Relaxed surfaces of LiHgAsO4 (Pnma)

Miller indices refer to the conventional cell with roughly a = 11.2 Å, b = 6.5 Å, c = 5.1 Å. A slab's termination, or an adsorbate's site, needn't be the most stable one. Unless it was free, the lattice is the bulk crystal's, which may come from another functional.

A (201) slab (12 As, 12 Hg, 12 Li and 48 O atoms), relaxed in r2SCAN+rVV10 with the first 30 atoms held:
84
Lattice="6.4599 0 0 0 15.1625 0 0 0 26.0249" pbc="T T F"
Li 0 0 11.133
Li 3.23 0 11.133
O 4.845 6.061 11.437
Hg 1.615 11.548 11.484
O 4.845 13.617 11.466
O 1.615 6.342 11.68
O 1.615 13.894 11.713
As 1.615 8.002 12.104
As 4.845 12.495 12.721
O 3.499 3.761 12.83
O 6.19 3.761 12.83
O 3.499 11.4 12.764
O 6.19 11.4 12.764
Hg 4.845 9.351 12.883
Li 0 5.931 13.012
Li 3.23 5.931 13.012
Hg 1.615 2.511 13.142
O 0.27 8.101 13.195
O 2.96 8.101 13.195
O 0.27 0.461 13.261
O 2.96 0.461 13.261
As 1.615 14.529 13.304
As 4.845 3.86 13.921
O 4.845 5.52 14.345
O 4.845 13.13 14.312
Hg 4.845 0.314 14.541
O 1.615 5.8 14.588
O 1.615 13.407 14.559
Li 0 11.862 14.892
Li 3.23 11.862 14.892
O 1.831 12.65 7.177
Li 6.166 2.736 7.611
O 4.761 1.59 7.681
O 1.38 9.857 7.945
Hg 1.535 14.687 7.857
O 1.364 1.721 8.03
As 1.727 11.425 8.345
As 4.735 0.595 8.987
O 5.956 14.515 8.965
O 6.277 6.985 9.145
O 3.468 7.074 9.164
O 3.247 11.235 9.199
Hg 4.806 12.643 9.223
O 3.353 14.795 9.207
O 0.208 3.664 9.333
Li 0.302 8.948 9.315
As 1.555 2.59 9.499
O 2.84 3.718 9.493
Hg 1.649 5.741 9.46
Li 3.163 9.159 9.475
O 0.599 11.93 9.539
As 4.876 7.118 10.115
O 4.942 1.306 10.525
O 4.933 8.782 10.543
O 1.571 1.581 10.833
Hg 4.815 3.642 10.761
O 1.644 9.109 10.845
O 4.874 2.752 15.18
O 4.801 10.28 15.192
Hg 1.585 8.219 15.264
O 1.703 3.08 15.481
O 1.712 10.555 15.5
As 1.646 4.743 15.91
O 6.07 8.144 16.531
As 4.785 9.272 16.526
O 3.829 15.094 16.486
Li 6.393 2.703 16.55
Hg 4.879 6.12 16.565
Li 3.532 2.914 16.71
O 3.438 8.197 16.692
O 0.017 0.627 16.826
O 0.123 12.229 16.818
Hg 1.576 14.381 16.802
O 0.238 4.788 16.861
O 3.047 4.877 16.88
As 1.505 11.266 17.038
O 2.726 12.509 17.06
As 4.957 0.436 17.68
O 4.594 10.14 17.995
O 4.61 2.004 18.08
Hg 4.765 12.337 18.168
O 1.531 10.272 18.344
Li 2.936 9.126 18.414
O 5.061 14.374 18.848

A (210) slab (12 As, 12 Hg, 12 Li and 48 O atoms), relaxed in r2SCAN+rVV10 with the first 30 atoms held:
84
Lattice="5.0025 0 0 0 17.2257 0 0 0 26.9578" pbc="T T F"
Li 0 0 11.343
Li 2.501 8.613 11.343
O 1.273 1.589 11.983
O 1.229 10.202 11.983
Hg 0.147 5.758 12.138
Hg 2.354 14.371 12.138
O 3.708 3.783 12.344
O 3.796 12.395 12.344
O 1.207 7.657 12.834
O 1.295 16.27 12.834
As 2.05 0.579 13.128
O 3.733 0.589 13.117
As 0.452 9.192 13.128
O 3.771 9.202 13.117
Li 0 2.423 13.479
Li 2.501 11.035 13.479
O 1.27 4.256 13.841
As 2.953 4.266 13.83
O 1.231 12.869 13.841
As 4.551 12.879 13.83
O 3.708 5.801 14.124
O 3.796 14.414 14.124
O 1.295 1.063 14.614
O 1.207 9.675 14.614
Hg 2.649 7.7 14.82
Hg 4.855 16.312 14.82
O 3.73 3.256 14.975
O 3.774 11.869 14.975
Li 0 4.845 15.615
Li 2.501 13.458 15.615
Li 2.507 4.104 7.291
O 1.238 5.44 7.882
O 3.612 16.809 7.919
O 4.126 8.251 7.954
Hg 0.004 1.117 8.063
O 1.154 2.835 8.058
Hg 2.898 9.907 8.115
O 1.706 14.3 8.114
O 1.681 11.495 8.254
O 3.776 4.124 8.613
As 0.424 4.282 8.77
As 2.31 12.999 8.916
O 3.996 12.874 8.98
Li 0.002 14.688 8.991
Li 2.445 6.437 9.064
As 4.784 8.057 9.547
As 2.917 16.755 9.509
O 1.451 8.025 9.622
O 1.256 16.831 9.585
O 3.667 0.952 10.173
O 4.086 6.649 10.2
O 0.979 4.323 10.381
O 4.059 9.352 10.371
O 3.664 15.524 10.388
Hg 4.915 11.476 10.546
O 1.634 12.988 10.502
Hg 2.621 2.802 10.568
Hg 2.414 1.982 16.412
Hg 0.12 10.656 16.39
O 4.135 0.47 16.456
O 1.558 4.106 16.587
O 3.48 9.135 16.576
O 1.163 15.159 16.569
O 1.585 6.809 16.758
O 1.166 12.506 16.785
O 3.952 5.433 17.336
As 2.283 5.401 17.411
As 0.416 13.929 17.449
O 3.758 13.853 17.373
Li 4.946 7.021 17.893
As 4.812 0.459 18.042
O 1.494 0.584 17.978
Li 2.504 15.995 17.967
As 2.925 9.176 18.188
O 1.275 9.334 18.345
O 4.182 1.963 18.704
Hg 0.397 3.551 18.842
O 4.207 16.384 18.844
O 3.655 10.624 18.899
Hg 2.505 12.341 18.895
O 1.624 5.207 19.004
O 1.111 13.874 19.039
O 3.739 8.018 19.076
Li 0.006 9.354 19.667

A (010) slab (16 As, 16 Hg, 16 Li and 64 O atoms), relaxed in r2SCAN+rVV10 with the first 44 atoms held:
112
Lattice="10.005 0 0 0 11.393 0 0 0 27.0599" pbc="T T F"
O 1.27 0.941 11.915
O 6.272 0.941 11.915
As 2.953 0.956 11.915
As 7.955 0.956 11.915
Hg 0.147 3.212 11.915
Hg 5.15 3.212 11.915
O 3.774 5.126 11.915
O 8.776 5.126 11.915
O 1.231 6.638 11.915
O 6.234 6.638 11.915
As 4.551 6.653 11.915
As 9.553 6.653 11.915
Hg 2.354 8.909 11.915
Hg 7.356 8.909 11.915
O 3.73 10.822 11.915
O 8.733 10.822 11.915
O 3.708 1.751 13.26
O 8.71 1.751 13.26
O 3.796 7.447 13.26
O 8.798 7.447 13.26
Li 0 0 13.53
Li 5.003 0 13.53
Li 2.501 5.697 13.53
Li 7.504 5.697 13.53
O 1.207 3.946 13.799
O 6.209 3.946 13.799
O 1.295 9.642 13.799
O 6.297 9.642 13.799
O 1.273 0.571 15.145
O 6.275 0.571 15.145
Hg 2.649 2.484 15.145
Hg 7.651 2.484 15.145
As 0.452 4.74 15.145
As 5.454 4.74 15.145
O 3.771 4.755 15.145
O 8.774 4.755 15.145
O 1.229 6.267 15.145
O 6.231 6.267 15.145
Hg 4.855 8.181 15.145
Hg 9.858 8.181 15.145
As 2.05 10.437 15.145
As 7.052 10.437 15.145
O 3.733 10.452 15.145
O 8.735 10.452 15.145
Li 2.407 5.146 7.349
Li 0.094 10.843 7.349
O 5.746 3.669 7.463
O 6.76 9.365 7.463
O 1.176 3.421 7.607
O 1.326 9.117 7.607
O 1.682 0.286 8.107
O 0.819 5.983 8.107
O 6.424 0.56 8.619
O 6.082 6.256 8.619
Hg 7.408 2.453 8.654
O 8.648 4.29 8.729
As 0.3 4.478 8.668
As 5.308 4.73 8.667
Hg 5.098 8.149 8.654
O 3.859 9.987 8.729
As 2.201 10.174 8.668
As 7.198 10.427 8.667
O 3.626 4.898 8.755
O 8.88 10.595 8.755
Hg 2.485 2.369 8.916
Hg 0.016 8.065 8.916
O 6.046 4.099 10.103
O 6.46 9.795 10.103
O 1.093 4.225 10.164
O 1.408 9.921 10.164
Li 2.573 5.545 10.383
Li 7.346 5.598 10.38
Li 9.933 11.241 10.383
Li 5.16 11.295 10.38
O 3.668 1.705 10.523
O 8.838 7.401 10.523
O 8.674 1.773 10.604
O 3.832 7.47 10.604
O 1.133 3.948 16.507
O 6.179 3.945 16.481
O 1.369 9.644 16.507
O 6.328 9.641 16.481
Li 0.027 0.216 16.671
Li 4.95 0.201 16.661
Li 2.475 5.912 16.671
Li 7.556 5.897 16.661
O 3.653 1.746 16.924
O 8.853 7.442 16.924
O 8.462 1.316 16.971
O 4.045 7.012 16.971
O 1.134 1.155 18.109
O 1.367 6.852 18.109
Hg 9.884 3.198 18.173
Hg 2.623 8.895 18.173
As 2.79 1.134 18.295
As 9.716 6.831 18.295
O 6.01 1.224 18.387
Hg 4.999 3.347 18.373
O 6.497 6.92 18.387
Hg 7.507 9.043 18.373
As 7.706 1.109 18.494
O 8.994 5.294 18.481
As 4.8 6.806 18.494
O 3.512 10.991 18.481
O 4.418 5.289 19.132
O 8.088 10.986 19.132
O 8.292 2.379 19.442
O 4.214 8.076 19.442
O 3.467 1.999 19.581
O 9.039 7.695 19.581
Li 4.804 0.47 19.678
Li 7.702 6.167 19.678

A (010) slab (8 As, 8 Hg, 8 Li and 32 O atoms), relaxed in r2SCAN+rVV10 with the first 22 atoms held:
56
Lattice="5.0025 0 0 0 11.393 0 0 0 27.0599" pbc="T T F"
O 1.27 0.941 11.915
As 2.953 0.956 11.915
Hg 0.147 3.212 11.915
O 3.774 5.126 11.915
O 1.231 6.638 11.915
As 4.551 6.653 11.915
Hg 2.354 8.909 11.915
O 3.73 10.822 11.915
O 3.708 1.751 13.26
O 3.796 7.447 13.26
Li 0 0 13.53
Li 2.501 5.697 13.53
O 1.207 3.946 13.799
O 1.295 9.642 13.799
O 1.273 0.571 15.145
Hg 2.649 2.484 15.145
As 0.452 4.74 15.145
O 3.771 4.755 15.145
O 1.229 6.267 15.145
Hg 4.855 8.181 15.145
As 2.05 10.437 15.145
O 3.733 10.452 15.145
Li 2.433 5.272 7.382
O 1.136 3.681 7.522
O 2.085 8.847 7.695
O 1.977 0.257 7.993
O 0.95 6.181 8.309
O 3.657 4.56 8.642
As 2.467 10.175 8.648
As 0.321 4.638 8.678
Hg 0.104 8.214 8.708
Hg 2.343 2.254 8.761
O 4.133 10.172 8.965
O 1.075 4.177 10.137
O 1.586 9.964 10.119
Li 0.062 11.071 10.444
Li 2.424 5.602 10.517
O 3.605 1.803 10.568
O 3.861 7.415 10.558
Li 4.925 0.094 16.543
O 1.103 3.893 16.492
O 1.36 9.675 16.502
Li 2.563 6.019 16.616
O 3.576 1.52 16.923
O 4.087 7.126 16.941
O 1.631 6.917 18.094
Hg 4.844 3.442 18.299
O 1.155 1.136 18.418
As 2.823 1.059 18.382
As 4.968 6.915 18.412
Hg 2.606 8.875 18.352
O 3.451 10.909 18.751
O 4.478 5.439 19.067
O 4.586 8.242 19.365
O 3.637 2.016 19.538
Li 4.934 0.425 19.678

A (100) slab (8 As, 8 Hg, 8 Li and 32 O atoms), relaxed in r2SCAN+rVV10 with the first 30 atoms held:
56
Lattice="5.0025 0 0 0 6.4599 0 0 0 36.1983" pbc="T T F"
Hg 2.354 4.845 12.039
Hg 4.855 1.615 12.767
O 3.796 3.499 13.5
O 3.796 6.19 13.5
O 1.231 4.845 14.31
As 4.551 4.845 14.295
O 1.229 1.615 14.68
Li 2.501 0 15.251
Li 2.501 3.23 15.251
O 3.774 4.845 15.822
As 0.452 1.615 16.207
O 3.771 1.615 16.192
O 1.207 0.27 17.002
O 1.207 2.96 17.002
Hg 0.147 4.845 17.735
Hg 2.649 1.615 18.463
O 3.708 3.499 19.197
O 3.708 6.19 19.197
O 1.27 4.845 20.006
As 2.953 4.845 19.991
O 1.273 1.615 20.377
Li 0 0 20.947
Li 0 3.23 20.947
O 3.73 4.845 21.518
As 2.05 1.615 21.904
O 3.733 1.615 21.889
O 1.295 0.27 22.698
O 1.295 2.96 22.698
Hg 2.354 4.845 23.432
Hg 4.855 1.615 24.16
O 3.647 3.589 7.602
O 3.647 6.101 7.602
Hg 3.42 1.615 7.731
As 3.014 4.845 8.574
O 1.384 4.845 8.856
O 1.288 1.615 9.098
Li 0.273 3.442 9.646
Li 0.273 6.248 9.646
O 3.873 4.845 10.042
As 2.038 1.615 10.61
O 3.709 1.615 10.568
O 1.331 0.27 11.409
O 1.331 2.96 11.409
O 3.832 3.5 24.789
O 3.832 6.19 24.789
O 1.208 4.845 25.63
As 4.539 4.845 25.588
O 1.372 1.615 26.157
Li 2.774 0.212 26.552
Li 2.774 3.018 26.552
O 3.789 4.845 27.1
O 3.885 1.615 27.342
As 0.512 1.615 27.624
Hg 0.919 4.845 28.468
O 1.145 0.359 28.596
O 1.145 2.871 28.596
